Relaxed structures from a DFT study of a Si dangling bond (backed by two Si and one O) near the interface of HfSiO4 on Si(001)

They can include metastable forms and reference structures, such as a clean host or a free molecule. Learned potentials proposed many of the starting structures, and made any amorphous part.

A reaction's end (H5Hf19O88Si123, charge +1), relaxed in HSE06:
235
Lattice="10.8885 0 0 0 10.8885 0 -1.2979 0.0441 32.6726" pbc="T T T"
O 9.327 1.395 0.122
O 1.25 3.991 0.159
O 3.651 6.8 0.153
Si 4.886 5.771 0.465
Si 5.698 10.301 0.455
Si 8.15 2.427 0.63
Si 0.162 5.162 0.598
Si 10.425 0.337 0.735
Si 2.556 7.892 0.676
Si 7.471 8.672 0.657
Si 2.293 2.985 0.942
Si 6.531 1.232 1.823
Si 9.298 4.107 1.816
Si 6.499 6.882 1.812
Si 3.844 9.546 1.782
Si 9.223 9.589 1.927
Si 3.917 4.212 2.003
Si 1.059 1.426 2.119
Si 1.099 6.747 2.064
Si 7.9 5.488 3.131
Si 5.237 2.689 3.199
Si 2.51 10.881 3.238
Si 7.891 0.029 3.332
Si 5.127 8.171 3.25
Si 10.58 8.187 3.257
Si 10.585 2.835 3.368
Si 2.52 5.483 3.422
Si 6.584 4.098 4.545
Si 3.835 1.383 4.596
Si 9.216 6.819 4.59
Si 1.11 9.539 4.59
Si 6.505 9.531 4.626
Si 9.24 1.419 4.669
Si 1.102 4.126 4.71
Si 3.844 6.874 4.717
Si 5.168 0.027 5.979
Si 10.642 0.031 5.952
Si 2.465 2.717 5.991
Si 7.896 2.782 5.997
Si 5.226 5.45 5.957
Si 10.595 5.501 5.989
Si 2.444 8.222 6.015
Si 7.871 8.168 5.973
Si 6.531 1.399 7.322
Si 3.835 4.106 7.308
Si 1.072 6.852 7.338
Si 9.262 9.552 7.29
Si 1.096 1.369 7.355
Si 9.26 4.128 7.362
Si 6.543 6.808 7.364
Si 3.808 9.578 7.368
Si 7.899 0.021 8.648
Si 2.456 5.474 8.647
Si 2.448 0.031 8.735
Si -0.268 2.747 8.7
Si 5.181 2.759 8.677
Si 7.903 5.468 8.736
Si -0.283 8.21 8.679
Si 5.167 8.186 8.703
Si 3.837 1.415 10.043
Si 9.227 1.377 10.031
Si 1.119 4.122 10.028
Si 3.782 6.823 10.047
Si 6.556 9.557 10.038
Si 6.52 4.099 10.073
Si 9.265 6.86 10.056
Si 1.072 9.537 10.064
Si 5.198 0.045 11.381
Si 7.857 2.704 11.418
Si 2.503 2.792 11.39
Si -0.242 5.494 11.37
Si 5.149 5.478 11.407
Si 2.428 8.173 11.428
Si 7.897 8.199 11.424
Si -0.31 10.901 11.38
Si 1.109 1.388 12.626
Si 9.254 4.123 12.654
Si 3.84 9.566 12.708
Si 6.496 1.361 12.844
Si 3.838 4.131 12.826
Si 1.076 6.812 12.819
Si 6.501 6.84 12.759
Si 9.237 9.567 12.8
Si -0.229 2.763 13.918
Si 2.451 0.05 13.989
Si 7.859 5.408 14.028
Si 5.174 8.254 14.128
Si 5.159 2.752 14.232
Si 2.474 5.483 14.195
Si -0.315 8.18 14.154
Si 7.851 10.869 14.207
Si 9.318 1.457 15.285
Si 1.055 4.046 15.402
Si 9.09 6.83 15.415
Si 1.159 9.574 15.38
Si 3.672 1.388 15.493
Si 3.864 6.881 15.531
Si 6.61 4.084 15.557
Si 6.518 9.5 15.675
Si -0.12 0.202 16.583
Si -0.501 5.307 16.564
Si 5.63 5.884 16.692
Si 8.356 2.978 16.778
Si 2.738 8.533 16.801
Si 4.892 10.795 16.816
Si 2.011 2.451 16.863
Si 7.323 7.551 16.865
O 9.362 4.208 17.223
O 0.907 1.277 17.351
O 3.839 9.648 17.516
H 10 10.338 17.603
O 0.306 6.183 17.664
O 5.343 0.818 18.107
O 8.189 2.07 18.094
H 5.251 5.526 18.08
O 2.361 2.991 18.347
O 2.071 8.21 18.262
O 7.629 7.545 18.479
Hf 0.574 7.175 19.29
O 3.137 0.651 19.613
Si 4.767 1.006 19.599
O -0.353 0.462 19.824
O 9.898 8.565 19.765
Hf 8.808 1.745 19.944
Hf 1.501 2.109 19.945
Hf 3.181 9.419 19.851
O 9.797 5.895 20.005
O -0.144 3.26 20.136
O 4.137 7.74 20.069
O 5.066 2.454 20.223
O 7.482 0.411 20.311
O 4.315 5.056 20.253
O 1.931 6.27 20.314
Hf 8.23 7.301 20.339
O 1.253 9.239 20.302
O 8.306 3.657 20.462
Si -0.247 9.855 20.484
O 5.181 10.544 20.465
Si 9.703 4.399 20.714
Si 3.499 6.385 20.719
Si 4.213 3.624 20.996
O 2.676 3.175 21.069
O 7.57 8.991 21.257
Si 6.6 10.367 21.428
O 7.024 6.239 21.651
O 1.361 0.959 21.865
O 3.15 9.764 22.036
O -0.636 9.915 22.048
O 9.295 1.674 22.112
O 9.957 4.741 22.287
O 3.607 6.604 22.298
O 9.26 7.364 22.344
O 4.868 3.876 22.493
O 5.716 9.24 22.6
Si 2.64 0.297 22.681
O 6.891 0.547 22.665
O 3.803 1.353 22.912
Si 7.98 1.665 23.118
Si 9.632 6.037 23.209
Hf 7.322 8.002 23.174
Hf -0.206 0.414 23.28
Hf 6.514 5.053 23.286
Hf 4.111 8.207 23.316
O 7.241 3.071 23.393
O 5.716 6.958 23.885
O 8.221 5.873 24.032
O 2.067 8.009 24.021
O 1.82 10.898 24.064
Hf 4.58 2.647 24.187
O 0.008 6.211 24.178
O 8.877 1.007 24.349
O 7.828 9.113 24.666
Si 1.307 6.84 24.87
O -0.26 10.048 24.941
O 5.566 1.206 25.079
O 5.587 4.373 25.152
O 2.402 5.685 25.199
O 3.956 9.23 25.198
O 3.016 3.141 25.312
Hf 1.721 9.455 25.68
Hf 8.829 10.334 25.755
Si 2.496 4.404 26.175
O 0.936 7.709 26.183
Si 5.844 1.061 26.637
Si 4.501 9.234 26.723
O 7.401 0.675 26.947
O 1.028 4.28 26.89
O 9.806 1.162 26.969
O 5.643 8.132 27.057
O 1.285 10.758 27.111
Hf 5.632 4.395 27.155
O 5.041 10.684 27.242
O 5.521 2.474 27.31
O 3.525 4.65 27.442
O 9.012 9.21 27.39
O 3.163 9.072 27.587
O 7.555 4.62 27.678
Si 0.22 0.774 27.782
O 1.067 2.054 28.408
O 5.213 6.101 28.634
Si 5.848 7.601 28.599
Hf 8.413 1.065 28.673
Hf 0.511 4.131 28.715
O 9.501 3.144 28.878
O 7.447 7.632 28.922
Si 8.5 8.87 28.86
Si 8.516 4.485 28.952
O -1.09 5.536 29.053
O -0.519 0.244 29.159
O 3.443 1.004 29.161
O 7.908 10.223 29.506
Si 2.219 1.857 29.597
O 5.108 3.759 29.616
O 5.034 8.511 29.625
Hf 3.645 9.931 29.638
O 7.079 2.018 29.702
Hf 3.653 5.098 29.704
O 1.433 5.755 29.692
O -1.047 8.453 29.781
O 2.294 3.45 29.872
O 1.865 9.332 30.034
O 7.599 4.471 30.285
Si 6.445 3.309 30.417
Hf -0.148 6.773 30.5
Hf 0.161 9.993 30.705
O 1.368 1.078 30.807
O 4.053 10.48 31.545
O 3.963 5.396 31.594
H 1.416 1.531 31.683
O 9.611 5.966 31.823
O 0.439 8.216 31.907
O 6.114 3.075 31.969
H 6.615 8.319 31.965
O -0.876 10.718 32.17
H 1.863 2.391 32.573

A reaction's end (H5Hf19O88Si123, charge +1), relaxed in HSE06:
235
Lattice="10.8885 0 0 0 10.8885 0 -1.2979 0.0441 32.6726" pbc="T T T"
O 3.585 6.804 0.109
O 9.219 1.412 0.162
O 1.153 3.922 0.212
Si 4.841 5.792 0.401
Si 0.19 5.267 0.483
Si 5.615 10.219 0.459
Si 8.081 2.49 0.631
Si 7.41 8.622 0.636
Si 10.252 0.269 0.682
Si 2.543 7.923 0.726
Si 2.094 3 1.131
Si 9.297 4.17 1.74
Si 6.481 1.205 1.775
Si 6.446 6.847 1.812
Si 3.919 4.149 1.905
Si 3.844 9.5 1.872
Si 9.14 9.527 1.93
Si 0.98 1.258 2.07
Si 1.091 6.738 2.069
Si 7.875 5.467 3.112
Si 5.199 2.64 3.173
Si 7.834 0.007 3.307
Si 10.572 2.841 3.284
Si 5.12 8.124 3.293
Si 10.545 8.158 3.252
Si 2.485 10.834 3.27
Si 2.483 5.409 3.38
Si 6.558 4.061 4.514
Si 3.798 1.367 4.598
Si 9.227 1.391 4.608
Si 9.179 6.796 4.584
Si 1.073 9.495 4.598
Si 6.486 9.508 4.64
Si 1.076 4.077 4.692
Si 3.825 6.796 4.702
Si 10.614 0.012 5.934
Si 2.437 2.69 5.995
Si 7.883 2.749 5.957
Si 5.213 5.401 5.954
Si 10.567 5.466 5.966
Si 7.854 8.149 5.979
Si 2.418 8.161 5.995
Si 5.136 10.888 5.974
Si 1.068 1.338 7.348
Si 6.517 1.37 7.301
Si 3.816 4.074 7.308
Si 9.235 4.094 7.342
Si 1.046 6.81 7.328
Si 3.78 9.535 7.349
Si 9.244 9.532 7.287
Si 6.522 6.778 7.354
Si 2.437 5.445 8.644
Si 7.878 10.885 8.642
Si -0.291 2.721 8.69
Si 5.17 2.727 8.666
Si 7.885 5.438 8.722
Si -0.298 8.184 8.668
Si 5.146 8.158 8.693
Si 2.425 10.883 8.72
Si 3.821 1.381 10.028
Si 9.207 1.353 10.025
Si 1.1 4.093 10.02
Si 3.763 6.799 10.041
Si 9.247 6.834 10.044
Si 6.536 9.53 10.029
Si 6.503 4.074 10.064
Si 1.055 9.509 10.058
Si 5.181 0.02 11.374
Si 7.842 2.683 11.413
Si 2.491 2.765 11.378
Si -0.257 5.471 11.361
Si 5.135 5.456 11.399
Si 2.414 8.15 11.425
Si 7.881 8.174 11.414
Si -0.325 10.879 11.372
Si 1.097 1.366 12.62
Si 9.24 4.103 12.649
Si 3.826 9.544 12.706
Si 6.48 1.339 12.836
Si 3.825 4.109 12.818
Si 1.063 6.788 12.813
Si 6.488 6.818 12.754
Si 9.223 9.544 12.791
Si -0.239 2.746 13.913
Si 2.44 0.032 13.987
Si 7.849 5.391 14.026
Si -0.327 8.159 14.145
Si 5.164 8.235 14.126
Si 5.15 2.736 14.225
Si 2.466 5.466 14.191
Si 7.837 10.849 14.197
Si 9.302 1.439 15.274
Si 1.046 4.032 15.397
Si 9.08 6.815 15.413
Si 1.147 9.551 15.37
Si 3.664 1.376 15.487
Si 3.853 6.867 15.532
Si 6.601 4.068 15.556
Si 6.51 9.484 15.672
Si -0.136 0.18 16.567
Si -0.503 5.3 16.565
Si 5.623 5.87 16.69
Si 8.353 2.963 16.777
Si 2.73 8.527 16.803
Si 4.888 10.788 16.812
Si 1.999 2.434 16.857
Si 7.318 7.538 16.872
O 9.357 4.196 17.212
O 0.898 1.255 17.311
O 3.834 9.644 17.501
H 9.988 10.325 17.595
O 0.303 6.178 17.662
O 5.343 0.811 18.1
O 8.198 2.058 18.092
H 5.241 5.505 18.076
O 2.342 2.972 18.34
O 2.06 8.214 18.259
O 7.632 7.54 18.48
Hf 0.577 7.174 19.292
O 3.146 0.659 19.613
Si 4.777 1.012 19.597
O -0.337 0.465 19.823
O 9.908 8.572 19.764
Hf 3.185 9.432 19.878
Hf 8.821 1.744 19.951
Hf 1.515 2.122 19.977
O 9.804 5.901 20.007
O 4.145 7.751 20.051
O 5.079 2.465 20.207
O -0.127 3.273 20.15
O 4.332 5.071 20.245
O 7.49 0.416 20.31
O 1.944 6.275 20.309
O 1.26 9.237 20.314
Hf 8.237 7.31 20.35
O 8.319 3.658 20.453
Si -0.238 9.859 20.49
O 5.19 10.556 20.471
Si 9.71 4.406 20.721
Si 3.513 6.398 20.714
Si 4.241 3.64 20.991
O 2.702 3.194 21.075
O 7.581 9.003 21.263
Si 6.61 10.38 21.438
O 7.043 6.252 21.657
O 1.377 0.97 21.872
O 3.159 9.776 22.043
O 9.314 1.676 22.109
O -0.625 9.924 22.052
O 9.957 4.753 22.294
O 3.623 6.627 22.29
O 9.281 7.378 22.342
O 4.9 3.893 22.484
O 5.729 9.26 22.608
Si 2.653 0.311 22.695
O 6.905 0.572 22.662
O 3.817 1.365 22.921
Si 8.003 1.679 23.123
Si 9.653 6.056 23.215
Hf 7.341 8.02 23.186
Hf -0.198 0.418 23.294
Hf 6.548 5.061 23.305
Hf 4.128 8.217 23.335
O 7.299 3.106 23.378
O 5.732 6.979 23.893
O 8.243 5.91 24.044
O 2.085 8.011 24.036
O 1.827 10.913 24.073
Hf 4.585 2.684 24.181
O 0.035 6.215 24.177
O 8.895 1.014 24.352
O 7.848 9.138 24.667
Si 1.328 6.843 24.888
O -0.248 10.054 24.95
O 5.64 1.298 25.05
O 5.622 4.4 25.155
O 2.421 5.689 25.229
O 3.951 9.258 25.194
O 3.029 3.145 25.311
Hf 1.712 9.471 25.695
Hf 8.844 10.34 25.788
Si 2.524 4.399 26.195
O 0.944 7.717 26.195
Si 5.886 1.115 26.61
Si 4.507 9.311 26.716
O 7.421 0.676 26.939
O 1.071 4.258 26.922
O -1.069 1.197 26.982
O 5.654 8.226 27.076
Hf 5.712 4.447 27.177
O 1.251 10.739 27.155
O 5.005 10.78 27.159
O 5.632 2.523 27.319
O 3.581 4.625 27.444
O 8.998 9.212 27.413
O 3.16 9.104 27.572
O 7.619 4.741 27.728
Si 0.22 0.804 27.82
O 1.077 2.047 28.483
O 5.199 6.159 28.603
Si 5.821 7.664 28.61
Hf 8.413 1.105 28.679
Hf 0.576 4.138 28.761
O 9.553 3.242 28.888
Si 8.488 8.915 28.902
Si 8.624 4.622 28.981
O 7.404 7.697 28.979
O -0.949 5.638 29.069
O -0.561 0.273 29.177
O 3.374 0.858 29.232
O 7.853 10.282 29.48
O 5.223 3.829 29.575
O 1.602 5.789 29.609
O 4.943 8.541 29.623
Si 2.186 1.766 29.738
Hf 3.67 5.076 29.656
Hf 3.395 9.766 29.651
O 7.171 2.094 29.779
O -1.082 8.526 29.832
O 2.342 3.396 29.923
O 1.621 8.919 29.947
O 7.701 4.572 30.324
Si 6.538 3.413 30.422
Hf 0.142 7.035 30.396
Hf 0.202 10.173 30.785
O 1.378 0.939 30.879
O 3.969 5.413 31.568
O 3.812 10.254 31.595
O -0.938 6.06 31.729
O 6.124 3.197 31.966
H 6.567 8.265 31.952
H 3.71 2.558 32.082
O 0.42 8.416 32.053
O -1.147 10.682 32.07
H 3.328 1.923 32.174

A reaction's end (H5Hf19O88Si123, charge +1), relaxed in r2SCAN:
235
Lattice="10.8885 0 0 0 10.8885 0 -1.2979 0.0441 32.6726" pbc="T T T"
O 9.325 1.401 0.086
O 1.266 3.995 0.114
O 3.658 6.799 0.124
Si 4.897 5.772 0.446
Si 5.71 10.309 0.416
Si 8.149 2.433 0.608
Si 0.171 5.164 0.566
Si 7.483 8.672 0.616
Si 10.427 0.344 0.706
Si 2.567 7.896 0.656
Si 2.302 2.986 0.912
Si 3.851 9.557 1.75
Si 6.534 1.235 1.803
Si 9.305 4.112 1.789
Si 6.51 6.889 1.787
Si 9.229 9.59 1.897
Si 3.923 4.212 1.981
Si 1.105 6.749 2.039
Si 1.062 1.433 2.091
Si 7.907 5.492 3.111
Si 5.24 2.691 3.183
Si 5.133 8.18 3.228
Si 10.585 8.189 3.235
Si 2.512 10.886 3.215
Si 7.897 0.028 3.312
Si 10.59 2.838 3.347
Si 2.523 5.484 3.401
Si 6.589 4.103 4.53
Si 3.837 1.386 4.582
Si 9.221 6.823 4.574
Si 1.114 9.542 4.572
Si 6.51 9.535 4.612
Si 9.245 1.421 4.651
Si 1.105 4.128 4.695
Si 3.849 6.878 4.696
Si 10.645 0.034 5.94
Si 5.229 5.454 5.945
Si 5.171 0.03 5.968
Si 2.467 2.72 5.98
Si 7.9 2.784 5.984
Si 10.599 5.504 5.979
Si 2.448 8.224 6.001
Si 7.874 8.171 5.962
Si 1.099 1.372 7.348
Si 6.534 1.403 7.315
Si 3.837 4.11 7.301
Si 1.076 6.855 7.33
Si 9.264 9.555 7.284
Si 9.262 4.13 7.354
Si 6.546 6.811 7.356
Si 3.81 9.579 7.36
Si 7.9 0.023 8.646
Si 2.457 5.476 8.646
Si 2.451 0.033 8.731
Si -0.266 2.75 8.697
Si 5.184 2.761 8.674
Si 7.905 5.47 8.732
Si -0.281 8.212 8.676
Si 5.169 8.189 8.701
Si 3.839 1.416 10.045
Si 9.229 1.379 10.032
Si 1.12 4.126 10.031
Si 3.784 6.825 10.049
Si 6.557 9.559 10.041
Si 6.521 4.102 10.074
Si 9.266 6.862 10.058
Si 1.074 9.54 10.064
Si 5.198 0.047 11.39
Si 7.859 2.707 11.423
Si 2.504 2.792 11.395
Si -0.242 5.497 11.379
Si 5.15 5.479 11.414
Si 2.429 8.174 11.434
Si 7.898 8.201 11.431
Si -0.309 10.903 11.385
Si 1.11 1.39 12.635
Si 9.254 4.124 12.666
Si 3.838 9.567 12.72
Si 3.837 4.132 12.836
Si 1.076 6.817 12.832
Si 6.501 6.841 12.77
Si 9.239 9.569 12.811
Si 6.498 1.364 12.855
Si -0.227 2.763 13.933
Si 2.446 0.05 14.006
Si 7.859 5.409 14.045
Si 5.171 8.254 14.145
Si 5.157 2.752 14.246
Si 2.472 5.484 14.21
Si -0.316 8.184 14.174
Si 7.856 10.873 14.221
Si 9.325 1.459 15.306
Si 1.054 4.046 15.421
Si 9.09 6.831 15.437
Si 1.155 9.58 15.409
Si 3.668 1.387 15.51
Si 6.604 4.085 15.577
Si 3.859 6.879 15.553
Si 6.521 9.506 15.69
Si -0.121 0.209 16.624
Si -0.502 5.306 16.588
Si 5.624 5.882 16.718
Si 8.353 2.979 16.797
Si 2.734 8.53 16.823
Si 4.893 10.796 16.831
Si 2.016 2.459 16.89
Si 7.317 7.553 16.881
O 9.359 4.209 17.26
O 0.903 1.29 17.406
O 3.843 9.643 17.537
H 9.988 10.341 17.633
O 0.318 6.183 17.682
O 5.344 0.827 18.118
O 8.179 2.057 18.104
H 5.255 5.529 18.112
O 2.063 8.212 18.286
O 2.378 3.007 18.37
O 7.614 7.548 18.499
Hf 0.561 7.177 19.314
O 3.124 0.646 19.617
Si 4.756 1.004 19.609
O -0.355 0.463 19.841
O 9.883 8.568 19.779
Hf 1.484 2.098 19.945
Hf 3.17 9.416 19.869
Hf 8.802 1.741 19.956
O 9.784 5.893 20.009
O -0.157 3.259 20.134
O 4.131 7.735 20.095
O 5.059 2.448 20.241
O 7.478 0.401 20.315
O 4.297 5.046 20.256
O 1.913 6.266 20.341
O 1.241 9.235 20.331
Hf 8.217 7.296 20.355
O 8.286 3.653 20.468
Si -0.261 9.854 20.504
O 5.172 10.536 20.471
Si 9.687 4.394 20.718
Si 3.488 6.374 20.736
Si 4.194 3.616 21.008
O 2.655 3.163 21.081
O 7.569 8.99 21.271
Si 6.59 10.361 21.435
O 7 6.234 21.656
O 1.353 0.955 21.877
O 3.142 9.758 22.046
O 9.284 1.682 22.122
O -0.658 9.916 22.071
O 9.943 4.731 22.295
O 3.602 6.576 22.32
O 9.252 7.359 22.356
O 4.851 3.877 22.503
O 5.705 9.233 22.603
Si 2.637 0.297 22.693
O 6.876 0.544 22.671
O 3.813 1.348 22.906
Si 7.965 1.663 23.128
Si 9.622 6.027 23.221
Hf 7.312 7.999 23.188
Hf -0.21 0.417 23.297
Hf 6.487 5.059 23.298
Hf 4.099 8.2 23.316
O 7.203 3.059 23.416
O 5.704 6.958 23.907
O 8.207 5.863 24.041
O 2.054 8.012 24.016
O 1.825 10.902 24.083
Hf 4.604 2.627 24.192
O 0 6.2 24.19
O 8.863 1.008 24.36
O 7.806 9.121 24.674
Si 1.306 6.835 24.871
O -0.262 10.039 24.951
O 5.559 1.161 25.088
O 5.577 4.374 25.165
O 2.411 5.681 25.184
O 3.97 9.234 25.183
O 3.026 3.127 25.306
Hf 1.731 9.446 25.693
Hf 8.827 10.334 25.76
Si 2.499 4.397 26.161
O 0.939 7.699 26.193
Si 5.836 1.041 26.651
Si 4.512 9.214 26.71
O 1.02 4.281 26.87
O 7.399 0.67 26.957
O 9.809 1.166 26.959
O 5.666 8.12 27.041
O 1.297 10.753 27.121
Hf 5.627 4.384 27.165
O 5.503 2.46 27.309
O 5.037 10.661 27.273
O 3.516 4.648 27.44
O 9.016 9.201 27.384
O 3.163 9.04 27.561
O 7.556 4.612 27.671
Si 0.225 0.779 27.775
O 1.074 2.063 28.396
O 5.22 6.101 28.629
Si 5.865 7.596 28.59
Hf 8.417 1.066 28.676
Hf 0.518 4.137 28.703
O 9.508 3.146 28.881
Si 8.521 4.492 28.947
O 7.464 7.619 28.924
Si 8.507 8.868 28.859
O -1.084 5.548 29.034
O 3.46 1.027 29.126
O -0.513 0.247 29.154
O 7.906 10.221 29.504
Si 2.231 1.867 29.583
O 5.103 3.759 29.59
O 5.052 8.52 29.609
Hf 3.67 9.949 29.595
O 7.073 2.018 29.695
Hf 3.65 5.112 29.686
O 1.452 5.771 29.669
O -1.03 8.463 29.768
O 2.295 3.46 29.874
O 1.895 9.335 30.009
O 7.598 4.477 30.28
Si 6.437 3.316 30.403
Hf -0.133 6.783 30.478
Hf 0.191 10 30.689
O 1.386 1.074 30.793
O 4.072 10.505 31.503
O 3.982 5.398 31.575
H 1.452 1.525 31.678
O 9.612 5.975 31.793
O 0.45 8.221 31.888
H 6.63 8.313 31.925
O 6.096 3.082 31.955
O -0.869 10.723 32.143
H 1.88 2.373 32.557

A reaction's end (H5Hf19O88Si123, charge +1), relaxed in r2SCAN:
235
Lattice="10.8885 0 0 0 10.8885 0 -1.2979 0.0441 32.6726" pbc="T T T"
O 9.259 1.434 0.137
O 1.26 3.891 0.084
O 3.583 6.799 0.068
Si 4.841 5.779 0.41
Si 5.622 10.246 0.421
Si 0.191 5.313 0.529
Si 8.106 2.496 0.62
Si 7.434 8.654 0.606
Si 10.34 0.334 0.689
Si 2.555 7.931 0.703
Si 2.392 2.768 0.892
Si 6.482 1.239 1.754
Si 9.317 4.163 1.756
Si 6.457 6.878 1.783
Si 3.845 9.532 1.841
Si 3.89 4.174 1.935
Si 9.18 9.568 1.886
Si 1.01 1.377 2.093
Si 1.127 6.769 2.093
Si 7.89 5.504 3.097
Si 5.216 2.681 3.17
Si 10.551 8.191 3.245
Si 7.85 0.03 3.278
Si 10.587 2.853 3.322
Si 5.127 8.154 3.273
Si 2.481 10.872 3.251
Si 2.509 5.427 3.402
Si 6.577 4.092 4.513
Si 3.814 1.388 4.588
Si 9.215 1.423 4.612
Si 9.193 6.822 4.58
Si 1.084 9.528 4.592
Si 6.498 9.535 4.622
Si 1.087 4.108 4.709
Si 3.83 6.837 4.702
Si 10.614 0.04 5.93
Si 5.221 5.433 5.949
Si 5.15 0.024 5.969
Si 2.451 2.71 5.996
Si 7.883 2.773 5.971
Si 10.576 5.496 5.976
Si 2.428 8.197 6
Si 7.861 8.175 5.972
Si 1.076 1.361 7.349
Si 6.519 1.395 7.311
Si 3.827 4.098 7.309
Si 9.243 4.118 7.349
Si 1.056 6.84 7.334
Si 9.25 9.556 7.289
Si 6.531 6.805 7.356
Si 3.791 9.564 7.354
Si 7.884 0.019 8.649
Si 2.445 5.468 8.649
Si 2.433 0.019 8.727
Si -0.283 2.743 8.697
Si 5.173 2.75 8.678
Si 7.891 5.462 8.729
Si -0.293 8.209 8.676
Si 5.153 8.181 8.7
Si 3.825 1.403 10.041
Si 9.215 1.373 10.034
Si 1.107 4.116 10.031
Si 6.543 9.551 10.041
Si 6.51 4.095 10.074
Si 3.771 6.819 10.05
Si 9.253 6.855 10.054
Si 1.062 9.53 10.067
Si 5.185 0.038 11.39
Si 7.848 2.703 11.425
Si 2.494 2.783 11.392
Si -0.253 5.492 11.377
Si 5.139 5.473 11.413
Si 2.419 8.168 11.437
Si 7.886 8.193 11.429
Si -0.319 10.897 11.384
Si 1.101 1.382 12.635
Si 9.246 4.118 12.666
Si 3.829 9.559 12.723
Si 3.829 4.124 12.834
Si 1.067 6.808 12.831
Si 6.492 6.834 12.77
Si 9.23 9.561 12.808
Si 6.487 1.357 12.852
Si -0.232 2.759 13.932
Si 2.438 0.044 14.007
Si 7.852 5.403 14.045
Si 5.166 8.248 14.145
Si 5.151 2.748 14.245
Si 2.466 5.478 14.209
Si -0.323 8.178 14.171
Si 7.848 10.868 14.217
Si 9.316 1.454 15.301
Si 1.05 4.04 15.421
Si 9.085 6.826 15.434
Si 1.148 9.571 15.407
Si 3.664 1.383 15.508
Si 6.601 4.078 15.579
Si 3.854 6.874 15.553
Si 6.518 9.499 15.687
Si -0.131 0.2 16.616
Si -0.502 5.306 16.587
Si 5.621 5.878 16.718
Si 8.354 2.973 16.799
Si 2.732 8.53 16.823
Si 4.893 10.792 16.825
Si 2.01 2.45 16.889
Si 7.317 7.548 16.885
O 9.358 4.208 17.255
O 0.898 1.28 17.385
O 3.845 9.642 17.526
H 9.978 10.338 17.63
O 0.32 6.187 17.673
O 5.351 0.821 18.109
O 8.193 2.049 18.103
H 5.25 5.523 18.109
O 2.065 8.215 18.286
O 2.374 2.995 18.368
O 7.622 7.545 18.498
Hf 0.57 7.175 19.312
O 3.137 0.648 19.615
Si 4.77 1.004 19.603
O -0.333 0.461 19.841
O 9.897 8.571 19.774
Hf 3.18 9.421 19.884
Hf 8.82 1.734 19.959
Hf 1.502 2.102 19.968
O 9.798 5.891 20.005
O -0.136 3.262 20.139
O 4.142 7.739 20.087
O 5.077 2.453 20.221
O 4.313 5.054 20.234
O 7.494 0.395 20.305
O 1.928 6.261 20.329
O 1.254 9.227 20.339
Hf 8.234 7.298 20.357
O 8.304 3.648 20.458
Si -0.246 9.852 20.507
O 5.185 10.539 20.469
Si 9.7 4.394 20.718
Si 3.501 6.376 20.728
Si 4.224 3.627 20.99
O 2.686 3.171 21.085
O 7.585 8.991 21.27
Si 6.605 10.363 21.434
O 7.031 6.235 21.654
O 1.372 0.955 21.886
O 9.31 1.672 22.119
O 3.153 9.759 22.052
O -0.643 9.913 22.072
O 9.953 4.733 22.292
O 3.614 6.573 22.311
O 9.283 7.363 22.354
O 4.893 3.892 22.478
O 5.72 9.239 22.603
Si 2.653 0.296 22.706
O 6.895 0.556 22.658
O 3.835 1.342 22.904
Si 7.992 1.661 23.129
Si 9.652 6.033 23.221
Hf 7.332 8.004 23.188
Hf -0.198 0.409 23.306
Hf 6.534 5.056 23.306
Hf 4.115 8.193 23.317
O 7.267 3.083 23.388
O 5.725 6.962 23.899
O 8.238 5.884 24.048
O 2.059 8.002 24.009
O 1.84 10.907 24.099
Hf 4.623 2.658 24.155
O 0.036 6.175 24.188
O 8.882 0.988 24.358
O 7.825 9.122 24.673
Si 1.341 6.814 24.871
O 5.678 1.269 25.022
O -0.242 10.022 24.954
O 5.624 4.39 25.165
O 2.465 5.676 25.189
O 3.952 9.209 25.172
O 3.057 3.113 25.283
Hf 1.722 9.433 25.702
Hf 8.849 10.31 25.785
Si 2.555 4.38 26.154
O 0.97 7.669 26.199
Si 5.9 1.082 26.585
Si 4.517 9.266 26.692
O 1.075 4.253 26.847
O 7.432 0.648 26.929
O -1.066 1.177 26.952
O 5.655 8.172 27.064
O 5.033 10.731 27.106
Hf 5.719 4.415 27.177
O 1.204 10.615 27.225
O 5.644 2.488 27.308
O 3.581 4.586 27.434
O 8.987 9.174 27.411
O 3.162 9.08 27.546
O 7.633 4.722 27.719
Si 0.203 0.768 27.808
O 1.126 2.014 28.381
O 5.187 6.136 28.627
Si 5.801 7.645 28.614
Hf 8.401 1.081 28.669
Hf 0.609 4.106 28.688
O 9.591 3.232 28.871
Si 8.468 8.885 28.901
Si 8.657 4.618 28.963
O -0.912 5.635 29.03
O 7.384 7.668 28.997
O 3.511 0.841 29.084
O -0.591 0.295 29.181
O 7.838 10.258 29.477
Si 2.282 1.698 29.585
O 5.255 3.797 29.556
O 1.626 5.716 29.602
O 4.911 8.551 29.598
Hf 3.351 9.758 29.632
Hf 3.696 5.033 29.664
O 7.204 2.082 29.796
O -1.096 8.498 29.829
O 2.369 3.316 29.902
O 1.601 8.761 29.919
O 7.741 4.569 30.316
Hf 0.213 7.035 30.346
Si 6.569 3.411 30.422
O 1.534 0.704 30.637
Hf 0.186 10.106 30.736
O 3.967 5.383 31.567
O 3.826 10.25 31.552
O -0.819 5.975 31.717
H 0.328 4.244 31.914
H 6.576 8.291 31.915
O 6.139 3.216 31.963
O 0.386 8.4 32.046
O -1.034 10.783 32.062
H 1.717 2.176 32.388
